Relaxed structures from a DFT study of W(CO)6 adsorbed on TiN(111), with a full layer of O in the places of the next N, and H on one O in three

They can include metastable forms and reference structures, such as a clean host or a free molecule. Learned potentials proposed many of the starting structures, and made any amorphous part.

A slab (C6H4N36O30Ti48W), relaxed in r2SCAN+rVV10 with the first 48 atoms held:
125
Lattice="10.3475 0 0 -5.1737 8.9612 0 0 0 31" pbc="T T F"
O 1.725 0 5
O 6.898 0 5
O -0.862 1.494 5
O 4.311 1.494 5
O 1.725 2.987 5
O 6.898 2.987 5
O -0.862 4.481 5
O 4.311 4.481 5
O -3.449 5.974 5
O 1.725 5.974 5
O -0.862 7.468 5
O 4.311 7.468 5
Ti 3.449 0 5.95
Ti 8.623 0 5.95
Ti 0.862 1.494 5.95
Ti 6.036 1.494 5.95
Ti -1.725 2.987 5.95
Ti 3.449 2.987 5.95
Ti 0.862 4.481 5.95
Ti 6.036 4.481 5.95
Ti -1.725 5.974 5.95
Ti 3.449 5.974 5.95
Ti -4.311 7.468 5.95
Ti 0.862 7.468 5.95
N 0 0 7.17
N 5.174 0 7.17
N 2.587 1.494 7.17
N 7.761 1.494 7.17
N 0 2.987 7.17
N 5.174 2.987 7.17
N -2.587 4.481 7.17
N 2.587 4.481 7.17
N 0 5.974 7.17
N 5.174 5.974 7.17
N -2.587 7.468 7.17
N 2.587 7.468 7.17
Ti 1.725 0 8.389
Ti 6.898 0 8.389
Ti -0.862 1.494 8.389
Ti 4.311 1.494 8.389
Ti 1.725 2.987 8.389
Ti 6.898 2.987 8.389
Ti -0.862 4.481 8.389
Ti 4.311 4.481 8.389
Ti -3.449 5.974 8.389
Ti 1.725 5.974 8.389
Ti -0.862 7.468 8.389
Ti 4.311 7.468 8.389
N 0.861 1.497 9.616
N 6.035 1.498 9.616
N -1.72 2.987 9.616
N 3.453 2.987 9.616
N 0.861 4.476 9.613
N 6.033 4.477 9.614
N -1.727 5.978 9.615
N 3.448 5.978 9.616
N -4.308 7.468 9.616
N 0.867 7.469 9.615
N -1.727 8.958 9.614
N 3.447 8.958 9.614
Ti 5.173 0 10.837
Ti 2.586 1.492 10.839
Ti 7.76 1.493 10.839
Ti 2.588 4.479 10.837
Ti 7.76 4.478 10.837
Ti -0.001 5.973 10.833
Ti 5.172 5.974 10.839
Ti 5.174 8.96 10.84
Ti 0.001 2.988 10.858
Ti 5.175 2.989 10.858
Ti -2.587 7.47 10.858
Ti 2.589 7.47 10.858
N -0.858 1.501 12.07
N 4.316 1.502 12.069
N 1.713 2.987 12.069
N 6.885 2.987 12.071
N -0.856 4.469 12.067
N 4.318 4.469 12.071
N -3.445 5.982 12.067
N 1.729 5.982 12.065
N -0.875 7.468 12.066
N 4.3 7.468 12.071
N -3.443 8.951 12.071
N 1.731 8.951 12.069
Ti -1.683 5.904 13.246
Ti 3.491 5.905 13.25
Ti 0.781 7.468 13.247
Ti 3.489 0.071 13.258
Ti 8.664 0.07 13.26
Ti 0.902 1.424 13.252
Ti 6.078 1.422 13.251
Ti 3.366 2.987 13.251
Ti 8.543 2.987 13.251
Ti 0.904 4.552 13.255
Ti 6.078 4.553 13.258
Ti 5.957 7.47 13.252
O 2.585 1.49 14.278
O 7.76 1.49 14.278
O 2.584 4.478 14.272
O 7.76 4.479 14.272
O -0.001 5.971 14.268
O 5.172 5.972 14.278
O -0.002 8.957 14.272
O 5.172 8.958 14.288
O -0.001 2.991 14.367
O 5.172 2.984 14.384
O -2.582 7.461 14.367
O 2.579 7.461 14.367
H 0 2.993 15.332
H 5.169 2.977 15.346
H -2.565 7.435 15.33
H 2.559 7.44 15.331
O 0.054 2.495 17.231
O -2.88 7.479 17.254
O 2.907 7.528 17.253
C 0.045 1.539 17.861
C -3.706 7.971 17.877
C 3.743 8.003 17.877
W 5.202 8.832 19.036
C 1.491 0.698 20.214
C 8.933 0.731 20.218
C 5.185 7.162 20.23
O 2.308 1.159 20.866
O 8.13 1.21 20.873
O 5.176 6.23 20.89

A slab (C6H4N36O30Ti48W), relaxed in r2SCAN+rVV10 with the first 48 atoms held:
125
Lattice="10.3475 0 0 -5.1737 8.9612 0 0 0 31" pbc="T T F"
O 1.725 0 5
O 6.898 0 5
O -0.862 1.494 5
O 4.311 1.494 5
O 1.725 2.987 5
O 6.898 2.987 5
O -0.862 4.481 5
O 4.311 4.481 5
O -3.449 5.974 5
O 1.725 5.974 5
O -0.862 7.468 5
O 4.311 7.468 5
Ti 3.449 0 5.95
Ti 8.623 0 5.95
Ti 0.862 1.494 5.95
Ti 6.036 1.494 5.95
Ti -1.725 2.987 5.95
Ti 3.449 2.987 5.95
Ti 0.862 4.481 5.95
Ti 6.036 4.481 5.95
Ti -1.725 5.974 5.95
Ti 3.449 5.974 5.95
Ti -4.311 7.468 5.95
Ti 0.862 7.468 5.95
N 0 0 7.17
N 5.174 0 7.17
N 2.587 1.494 7.17
N 7.761 1.494 7.17
N 0 2.987 7.17
N 5.174 2.987 7.17
N -2.587 4.481 7.17
N 2.587 4.481 7.17
N 0 5.974 7.17
N 5.174 5.974 7.17
N -2.587 7.468 7.17
N 2.587 7.468 7.17
Ti 1.725 0 8.389
Ti 6.898 0 8.389
Ti -0.862 1.494 8.389
Ti 4.311 1.494 8.389
Ti 1.725 2.987 8.389
Ti 6.898 2.987 8.389
Ti -0.862 4.481 8.389
Ti 4.311 4.481 8.389
Ti -3.449 5.974 8.389
Ti 1.725 5.974 8.389
Ti -0.862 7.468 8.389
Ti 4.311 7.468 8.389
N 0.861 1.498 9.616
N 6.034 1.498 9.616
N -1.72 2.987 9.616
N 3.454 2.988 9.616
N 0.86 4.477 9.614
N 6.034 4.477 9.613
N -1.726 5.978 9.615
N 3.447 5.978 9.616
N -4.308 7.468 9.615
N 0.866 7.468 9.616
N -1.727 8.958 9.613
N 3.447 8.958 9.614
Ti 5.173 0 10.838
Ti 10.346 -0.001 10.838
Ti 2.587 1.494 10.838
Ti 7.76 1.493 10.84
Ti -2.587 4.479 10.838
Ti 2.586 4.48 10.84
Ti -0.001 5.973 10.838
Ti 5.172 5.974 10.838
Ti 0.002 2.989 10.856
Ti 5.176 2.991 10.856
Ti -2.586 7.47 10.855
Ti 2.587 7.47 10.856
N -0.859 1.501 12.069
N 4.317 1.504 12.068
N 1.713 2.988 12.07
N 6.886 2.987 12.07
N -0.855 4.469 12.07
N 4.317 4.471 12.07
N -3.444 5.983 12.066
N 1.729 5.982 12.069
N -0.876 7.468 12.067
N 4.297 7.468 12.07
N -3.443 8.95 12.066
N 1.731 8.952 12.07
Ti 0.903 1.425 13.245
Ti -1.684 5.906 13.248
Ti 0.782 7.469 13.246
Ti 5.957 7.469 13.247
Ti 3.49 0.07 13.253
Ti 8.663 0.071 13.262
Ti 6.076 1.426 13.253
Ti 3.37 2.988 13.253
Ti 8.543 2.989 13.254
Ti 0.902 4.552 13.262
Ti 6.077 4.552 13.255
Ti 3.49 5.906 13.254
O 5.168 0 14.268
O 2.589 1.489 14.269
O 7.759 1.491 14.274
O -2.586 4.481 14.27
O 2.585 4.478 14.274
O -0.005 5.97 14.27
O 5.173 5.975 14.27
O 5.172 8.955 14.269
O 0.002 2.978 14.386
O 5.175 2.991 14.386
O -2.589 7.466 14.384
O 2.577 7.465 14.386
H 0.023 2.931 15.348
H 5.194 3.024 15.349
H 2.529 7.459 15.348
H -2.592 7.468 15.351
O 1.149 1.004 16.849
O 6.359 5.054 16.882
O 0.243 7.497 16.867
C 1.684 0.097 17.289
C 6.876 5.973 17.319
C -0.81 7.512 17.305
W -2.592 7.531 18.346
C 3.4 0.021 19.527
C -4.243 7.548 19.546
C -1.763 6.123 19.57
O 3.848 0.824 20.205
O 5.192 7.563 20.235
O -1.303 5.346 20.271

A slab (C6H4N36O30Ti48W), relaxed in r2SCAN+rVV10 with the first 48 atoms held:
125
Lattice="10.3475 0 0 -5.1737 8.9612 0 0 0 31" pbc="T T F"
O 1.725 0 5
O 6.898 0 5
O -0.862 1.494 5
O 4.311 1.494 5
O 1.725 2.987 5
O 6.898 2.987 5
O -0.862 4.481 5
O 4.311 4.481 5
O -3.449 5.974 5
O 1.725 5.974 5
O -0.862 7.468 5
O 4.311 7.468 5
Ti 3.449 0 5.95
Ti 8.623 0 5.95
Ti 0.862 1.494 5.95
Ti 6.036 1.494 5.95
Ti -1.725 2.987 5.95
Ti 3.449 2.987 5.95
Ti 0.862 4.481 5.95
Ti 6.036 4.481 5.95
Ti -1.725 5.974 5.95
Ti 3.449 5.974 5.95
Ti -4.311 7.468 5.95
Ti 0.862 7.468 5.95
N 0 0 7.17
N 5.174 0 7.17
N 2.587 1.494 7.17
N 7.761 1.494 7.17
N 0 2.987 7.17
N 5.174 2.987 7.17
N -2.587 4.481 7.17
N 2.587 4.481 7.17
N 0 5.974 7.17
N 5.174 5.974 7.17
N -2.587 7.468 7.17
N 2.587 7.468 7.17
Ti 1.725 0 8.389
Ti 6.898 0 8.389
Ti -0.862 1.494 8.389
Ti 4.311 1.494 8.389
Ti 1.725 2.987 8.389
Ti 6.898 2.987 8.389
Ti -0.862 4.481 8.389
Ti 4.311 4.481 8.389
Ti -3.449 5.974 8.389
Ti 1.725 5.974 8.389
Ti -0.862 7.468 8.389
Ti 4.311 7.468 8.389
N 0.861 1.498 9.615
N 6.034 1.497 9.616
N -1.72 2.988 9.616
N 3.453 2.989 9.616
N 0.86 4.478 9.614
N 6.034 4.477 9.614
N -1.726 5.978 9.616
N 3.447 5.978 9.616
N -4.307 7.468 9.615
N 0.866 7.468 9.616
N -1.727 8.958 9.614
N 3.446 8.958 9.613
Ti 2.587 1.494 10.837
Ti 7.759 1.494 10.836
Ti -2.587 4.48 10.839
Ti 2.586 4.48 10.839
Ti -0.001 5.974 10.84
Ti 5.173 5.972 10.836
Ti -5.174 8.96 10.833
Ti 0 8.96 10.839
Ti 0.001 2.99 10.858
Ti 5.175 2.99 10.858
Ti -2.585 7.469 10.858
Ti 2.587 7.47 10.858
N -0.858 1.502 12.065
N 4.316 1.503 12.069
N 1.712 2.988 12.069
N 6.885 2.987 12.07
N -0.856 4.471 12.071
N 4.318 4.469 12.07
N -3.444 5.982 12.068
N 1.728 5.982 12.07
N -0.874 7.468 12.071
N 4.299 7.468 12.066
N -3.443 8.951 12.066
N 1.73 8.951 12.069
Ti 0.904 1.424 13.248
Ti 8.543 2.989 13.248
Ti 3.489 5.905 13.248
Ti 5.954 7.469 13.247
Ti 3.491 0.07 13.255
Ti 8.664 0.073 13.255
Ti 6.078 1.423 13.251
Ti 3.367 2.988 13.251
Ti 0.902 4.552 13.26
Ti 6.078 4.554 13.258
Ti -1.683 5.906 13.253
Ti 0.782 7.468 13.253
O 2.585 1.49 14.272
O 7.76 1.491 14.272
O 2.585 4.48 14.277
O 7.76 4.478 14.278
O -0.001 5.972 14.288
O 5.172 5.973 14.272
O -0.003 8.958 14.278
O 5.172 8.959 14.268
O -0.002 2.977 14.367
O 5.172 2.985 14.383
O -2.595 7.469 14.367
O 2.592 7.469 14.367
H -0.03 2.951 15.331
H 5.169 2.979 15.345
H -2.607 7.496 15.33
H 2.617 7.454 15.33
O -0.33 3.359 17.23
O 2.389 7.016 17.224
O -2.141 7.54 17.232
C -0.221 4.311 17.857
C 1.512 6.634 17.852
C -1.368 6.973 17.859
W -0.023 5.974 19.023
C 1.318 4.965 20.205
C -1.564 5.321 20.211
C 0.184 7.639 20.206
O 2.064 4.402 20.86
O -2.424 4.959 20.87
O 0.302 8.566 20.861

A slab (C6H4N36O30Ti48W), relaxed in r2SCAN+rVV10 with the first 48 atoms held:
125
Lattice="10.3475 0 0 -5.1737 8.9612 0 0 0 31" pbc="T T F"
O 1.725 0 5
O 6.898 0 5
O -0.862 1.494 5
O 4.311 1.494 5
O 1.725 2.987 5
O 6.898 2.987 5
O -0.862 4.481 5
O 4.311 4.481 5
O -3.449 5.974 5
O 1.725 5.974 5
O -0.862 7.468 5
O 4.311 7.468 5
Ti 3.449 0 5.95
Ti 8.623 0 5.95
Ti 0.862 1.494 5.95
Ti 6.036 1.494 5.95
Ti -1.725 2.987 5.95
Ti 3.449 2.987 5.95
Ti 0.862 4.481 5.95
Ti 6.036 4.481 5.95
Ti -1.725 5.974 5.95
Ti 3.449 5.974 5.95
Ti -4.311 7.468 5.95
Ti 0.862 7.468 5.95
N 0 0 7.17
N 5.174 0 7.17
N 2.587 1.494 7.17
N 7.761 1.494 7.17
N 0 2.987 7.17
N 5.174 2.987 7.17
N -2.587 4.481 7.17
N 2.587 4.481 7.17
N 0 5.974 7.17
N 5.174 5.974 7.17
N -2.587 7.468 7.17
N 2.587 7.468 7.17
Ti 1.725 0 8.389
Ti 6.898 0 8.389
Ti -0.862 1.494 8.389
Ti 4.311 1.494 8.389
Ti 1.725 2.987 8.389
Ti 6.898 2.987 8.389
Ti -0.862 4.481 8.389
Ti 4.311 4.481 8.389
Ti -3.449 5.974 8.389
Ti 1.725 5.974 8.389
Ti -0.862 7.468 8.389
Ti 4.311 7.468 8.389
N 0.86 1.497 9.616
N 6.034 1.497 9.616
N -1.72 2.988 9.616
N 3.453 2.988 9.616
N 0.86 4.477 9.614
N 6.034 4.477 9.614
N -1.726 5.978 9.616
N 3.447 5.979 9.616
N -4.308 7.468 9.616
N 0.866 7.468 9.616
N -1.727 8.957 9.613
N 3.447 8.958 9.614
Ti 2.586 1.492 10.838
Ti 7.76 1.493 10.838
Ti 2.586 4.48 10.838
Ti 7.76 4.479 10.839
Ti -0.001 5.973 10.839
Ti 5.172 5.973 10.838
Ti -0.001 8.96 10.838
Ti 5.173 8.96 10.839
Ti 0.001 2.989 10.857
Ti 5.175 2.989 10.854
Ti -2.586 7.469 10.857
Ti 2.587 7.47 10.857
N -0.857 1.502 12.069
N 4.315 1.5 12.067
N 1.712 2.987 12.069
N 6.886 2.987 12.069
N -0.855 4.469 12.07
N 4.317 4.471 12.069
N -3.445 5.981 12.068
N 1.729 5.983 12.069
N -0.876 7.467 12.07
N 4.297 7.468 12.07
N -3.443 8.949 12.07
N 1.73 8.951 12.069
Ti 6.075 1.426 13.247
Ti 3.371 2.987 13.246
Ti 3.488 0.069 13.259
Ti 8.663 0.071 13.258
Ti 0.903 1.424 13.251
Ti 8.544 2.987 13.253
Ti 6.076 4.549 13.255
Ti 0.904 4.552 13.258
Ti -1.684 5.904 13.251
Ti 3.488 5.906 13.253
Ti 0.781 7.469 13.251
Ti 5.955 7.468 13.251
O 2.588 1.489 14.269
O 7.758 1.493 14.271
O 2.588 4.479 14.27
O 7.758 4.475 14.27
O -0.001 5.971 14.272
O 5.169 5.969 14.27
O -0.006 8.96 14.269
O 5.171 8.959 14.272
O 0.005 2.984 14.386
O 5.17 2.983 14.386
O -2.592 7.459 14.386
O 2.581 7.47 14.386
H 0.045 2.978 15.348
H -2.615 7.421 15.348
H 2.557 7.499 15.348
H 5.16 2.974 15.354
O 6.558 0.511 16.876
O 2.3 2.974 16.87
O 6.557 5.4 16.884
C 6.024 1.417 17.319
C 3.352 2.965 17.313
C 6.026 4.493 17.328
W 5.127 2.953 18.364
C 4.287 1.517 19.549
C 6.769 2.942 19.577
C 4.296 4.379 19.566
O 3.821 0.723 20.227
O 7.677 2.934 20.27
O 3.835 5.167 20.254

A slab (C6H4N36O30Ti48W), relaxed in rev-vdW-DF2 with the first 48 atoms held:
125
Lattice="10.362 0 0 -5.181 8.9737 0 0 0 31.0434" pbc="T T F"
O 1.727 0 5.007
O 6.908 0 5.007
O -0.863 1.496 5.007
O 4.317 1.496 5.007
O 1.727 2.991 5.007
O 6.908 2.991 5.007
O -0.863 4.487 5.007
O 4.317 4.487 5.007
O -3.454 5.982 5.007
O 1.727 5.982 5.007
O -0.863 7.479 5.007
O 4.317 7.479 5.007
Ti 3.454 0 5.958
Ti 8.635 0 5.958
Ti 0.863 1.496 5.958
Ti 6.045 1.496 5.958
Ti -1.727 2.991 5.958
Ti 3.454 2.991 5.958
Ti 0.863 4.487 5.958
Ti 6.045 4.487 5.958
Ti -1.727 5.982 5.958
Ti 3.454 5.982 5.958
Ti -4.317 7.479 5.958
Ti 0.863 7.479 5.958
N 0 0 7.18
N 5.181 0 7.18
N 2.591 1.496 7.18
N 7.772 1.496 7.18
N 0 2.991 7.18
N 5.181 2.991 7.18
N -2.591 4.487 7.18
N 2.591 4.487 7.18
N 0 5.982 7.18
N 5.181 5.982 7.18
N -2.591 7.479 7.18
N 2.591 7.479 7.18
Ti 1.727 0 8.401
Ti 6.908 0 8.401
Ti -0.863 1.496 8.401
Ti 4.317 1.496 8.401
Ti 1.727 2.991 8.401
Ti 6.908 2.991 8.401
Ti -0.863 4.487 8.401
Ti 4.317 4.487 8.401
Ti -3.454 5.982 8.401
Ti 1.727 5.982 8.401
Ti -0.863 7.479 8.401
Ti 4.317 7.479 8.401
N 0.862 1.499 9.629
N 6.043 1.5 9.629
N -1.722 2.992 9.629
N 3.459 2.991 9.629
N 0.862 4.483 9.627
N 6.042 4.484 9.627
N -1.729 5.987 9.629
N 3.452 5.987 9.629
N -4.314 7.479 9.629
N 0.868 7.479 9.629
N -1.729 8.97 9.627
N 3.453 8.971 9.627
Ti -0.001 5.982 10.849
Ti 5.181 0 10.851
Ti 2.59 1.495 10.853
Ti 7.772 1.495 10.853
Ti 0.001 2.993 10.873
Ti 5.182 2.994 10.873
Ti 2.592 4.486 10.851
Ti 7.771 4.485 10.851
Ti 5.18 5.982 10.853
Ti -2.59 7.48 10.872
Ti 2.592 7.481 10.873
Ti -5.181 8.973 10.854
N -0.859 1.503 12.084
N 4.323 1.504 12.084
N 1.715 2.991 12.084
N 6.895 2.991 12.085
N -0.857 4.475 12.082
N 4.324 4.476 12.085
N -3.45 5.991 12.082
N 1.732 5.99 12.08
N -0.876 7.479 12.081
N 4.306 7.479 12.085
N -3.447 8.963 12.085
N 1.734 8.963 12.084
Ti 3.494 0.07 13.274
Ti 8.676 0.069 13.277
Ti 0.903 1.427 13.268
Ti 6.086 1.425 13.268
Ti 3.372 2.991 13.268
Ti 8.556 2.992 13.268
Ti 0.904 4.558 13.273
Ti 6.086 4.559 13.274
Ti -1.686 5.913 13.263
Ti 3.495 5.914 13.266
Ti 0.783 7.479 13.265
Ti 5.966 7.48 13.27
O 2.589 1.492 14.303
O 7.771 1.493 14.303
O 2.588 4.485 14.298
O 7.77 4.486 14.298
O -0.001 5.98 14.295
O 5.179 5.981 14.304
O -0.001 8.97 14.298
O 5.18 8.971 14.311
O -0.001 2.993 14.395
O 5.18 2.989 14.409
O -2.586 7.471 14.392
O 2.583 7.472 14.393
H 0 2.986 15.369
H 5.177 2.983 15.381
H -2.564 7.44 15.366
H 2.568 7.442 15.367
O 0.05 2.398 17.29
O -2.831 7.423 17.314
O 2.957 7.413 17.308
C 0.054 1.44 17.931
C 3.789 7.894 17.946
C -3.666 7.902 17.951
W 5.239 8.741 19.116
C 1.511 0.617 20.302
C 8.959 0.609 20.3
C 5.243 7.065 20.312
O 2.325 1.091 20.962
O 8.143 1.078 20.96
O 5.245 6.126 20.976

A slab (C6H4N36O30Ti48W), relaxed in vdW-DF2 with the first 48 atoms held:
125
Lattice="10.6041 0 0 -5.3021 9.1834 0 0 0 31.7688" pbc="T T F"
O 1.768 0 5.124
O 7.069 0 5.124
O -0.883 1.531 5.124
O 4.418 1.531 5.124
O 1.768 3.061 5.124
O 7.069 3.061 5.124
O -0.883 4.592 5.124
O 4.418 4.592 5.124
O -3.535 6.122 5.124
O 1.768 6.122 5.124
O -0.883 7.653 5.124
O 4.418 7.653 5.124
Ti 3.534 0 6.098
Ti 8.837 0 6.098
Ti 0.883 1.531 6.098
Ti 6.186 1.531 6.098
Ti -1.768 3.061 6.098
Ti 3.534 3.061 6.098
Ti 0.883 4.592 6.098
Ti 6.186 4.592 6.098
Ti -1.768 6.122 6.098
Ti 3.534 6.122 6.098
Ti -4.418 7.653 6.098
Ti 0.883 7.653 6.098
N 0 0 7.348
N 5.302 0 7.348
N 2.651 1.531 7.348
N 7.953 1.531 7.348
N 0 3.061 7.348
N 5.302 3.061 7.348
N -2.651 4.592 7.348
N 2.651 4.592 7.348
N 0 6.122 7.348
N 5.302 6.122 7.348
N -2.651 7.653 7.348
N 2.651 7.653 7.348
Ti 1.768 0 8.597
Ti 7.069 0 8.597
Ti -0.883 1.531 8.597
Ti 4.418 1.531 8.597
Ti 1.768 3.061 8.597
Ti 7.069 3.061 8.597
Ti -0.883 4.592 8.597
Ti 4.418 4.592 8.597
Ti -3.535 6.122 8.597
Ti 1.768 6.122 8.597
Ti -0.883 7.653 8.597
Ti 4.418 7.653 8.597
N 0.882 1.535 9.853
N 6.184 1.536 9.852
N -1.762 3.062 9.852
N 3.54 3.062 9.852
N 0.882 4.587 9.85
N 6.183 4.588 9.851
N -1.77 6.127 9.852
N 3.533 6.127 9.852
N -4.414 7.654 9.853
N 0.889 7.654 9.852
N -1.77 9.179 9.851
N 3.533 9.18 9.851
Ti 5.302 0 11.096
Ti 2.65 1.53 11.098
Ti 7.953 1.53 11.098
Ti 0.002 3.063 11.133
Ti 5.304 3.064 11.133
Ti 2.652 4.59 11.096
Ti 7.952 4.59 11.096
Ti -0.001 6.122 11.093
Ti 5.302 6.123 11.098
Ti -2.65 7.656 11.133
Ti 2.653 7.657 11.133
Ti -5.302 9.182 11.1
N -0.88 1.536 12.366
N 4.423 1.538 12.365
N 1.757 3.061 12.366
N 7.058 3.061 12.367
N -0.878 4.583 12.363
N 4.424 4.582 12.367
N -3.531 6.129 12.364
N 1.771 6.129 12.361
N -0.894 7.653 12.363
N 4.409 7.654 12.367
N -3.53 9.175 12.367
N 1.773 9.175 12.366
Ti 3.581 0.083 13.584
Ti 8.885 0.081 13.59
Ti 6.235 1.45 13.58
Ti 0.93 1.452 13.582
Ti 3.44 3.062 13.58
Ti 8.745 3.062 13.578
Ti 0.932 4.675 13.585
Ti 6.234 4.676 13.588
Ti -1.72 6.042 13.576
Ti 3.583 6.044 13.576
Ti 0.79 7.655 13.578
Ti 6.094 7.656 13.584
O 2.65 1.527 14.614
O 7.954 1.529 14.613
O 2.649 4.59 14.607
O 7.952 4.59 14.607
O -0.001 6.12 14.604
O 5.301 6.121 14.614
O -0.002 9.181 14.607
O 5.3 9.182 14.625
O -0.002 3.067 14.706
O 5.301 3.059 14.722
O -2.644 7.648 14.706
O 2.643 7.646 14.705
H -0.028 3.076 15.677
H 5.298 3.054 15.692
H 2.644 7.606 15.675
H -2.609 7.658 15.676
O -0.356 2.599 17.637
O 3.315 7.447 17.603
O -2.719 8.222 17.64
C 4.059 8.048 18.249
C -0.212 1.646 18.273
C -3.622 8.556 18.278
W -5.239 9.136 19.464
C 9.035 0.519 20.66
C 1.352 1.057 20.701
C 5.666 7.441 20.668
O 8.137 0.826 21.312
O 5.838 6.513 21.327
O 2.055 1.666 21.38
